Relaxed structures: Pm-3m LuMg(110) on I4/m Ti4O5(101)

7 cells of LuMg(110) on 5 of Ti4O5(101), with [2-2-1] along [1-3-1]; the film is strained by −1.4% and −4.5% in the plane and +1.0% along its normal. The learned potential PET-MAD placed the film on the substrate, for up to three pairs of terminations. DFT then relaxed up to 6 Å on each side of the interface, with the rest of the substrate held and the rest of the film rigid, and the same atoms of each slab alone.

The strained slab of Pm-3m LuMg(110) alone (35 Lu and 35 Mg atoms), relaxed in r2SCAN+rVV10:
70
Lattice="-9.3582 5.03 0 -6.7829 -10.06 0 0 0 24" pbc="T T F"
Mg -5.15 -5.275 6.513
Mg -10.13 -4.556 6.514
Mg -15.109 -3.837 6.513
Mg -4.549 -1.682 6.514
Mg -9.528 -0.962 6.513
Mg -3.948 1.912 6.514
Mg -8.928 2.63 6.516
Lu -7.941 -6.712 6.916
Lu -12.92 -5.993 6.915
Lu -7.339 -3.119 6.914
Lu -12.318 -2.399 6.915
Lu -1.758 -0.244 6.915
Lu -6.738 0.474 6.915
Lu -11.719 1.191 6.915
Lu -5.448 -7.072 9.232
Lu -10.429 -6.354 9.232
Lu -4.847 -3.48 9.232
Lu -9.826 -2.76 9.231
Lu -4.246 0.114 9.232
Lu -9.227 0.831 9.233
Lu -8.625 4.427 9.232
Mg -8.239 -8.508 9.474
Mg -7.638 -4.916 9.473
Mg -12.617 -4.197 9.473
Mg -2.057 -2.042 9.472
Mg -7.036 -1.324 9.473
Mg -12.016 -0.605 9.474
Mg -6.436 2.27 9.473
Lu -7.934 -6.713 12.006
Lu -12.914 -5.995 12.006
Mg -5.144 -5.276 12.006
Mg -10.123 -4.557 12.006
Mg -15.103 -3.839 12.006
Lu -7.333 -3.12 12.006
Lu -12.313 -2.402 12.006
Mg -4.542 -1.683 12.006
Mg -9.522 -0.965 12.006
Lu -1.752 -0.246 12.006
Lu -6.732 0.473 12.006
Lu -11.711 1.191 12.006
Mg -3.941 1.91 12.006
Mg -8.921 2.628 12.006
Mg -8.237 -8.512 14.528
Mg -7.636 -4.919 14.528
Mg -12.615 -4.201 14.528
Mg -2.055 -2.045 14.528
Mg -7.035 -1.327 14.528
Mg -12.014 -0.608 14.528
Mg -6.434 2.266 14.528
Lu -5.449 -7.076 14.713
Lu -10.428 -6.358 14.713
Lu -4.848 -3.483 14.713
Lu -9.827 -2.765 14.713
Lu -4.247 0.109 14.713
Lu -9.226 0.828 14.713
Lu -8.625 4.421 14.713
Lu -7.948 -6.708 17.068
Lu -12.928 -5.99 17.068
Lu -7.347 -3.116 17.068
Lu -12.327 -2.397 17.068
Lu -1.766 -0.241 17.068
Lu -6.746 0.477 17.068
Lu -11.726 1.196 17.068
Mg -5.16 -5.274 17.376
Mg -10.14 -4.555 17.376
Mg -15.12 -3.837 17.376
Mg -4.559 -1.681 17.376
Mg -9.539 -0.962 17.376
Mg -3.958 1.912 17.376
Mg -8.938 2.631 17.376
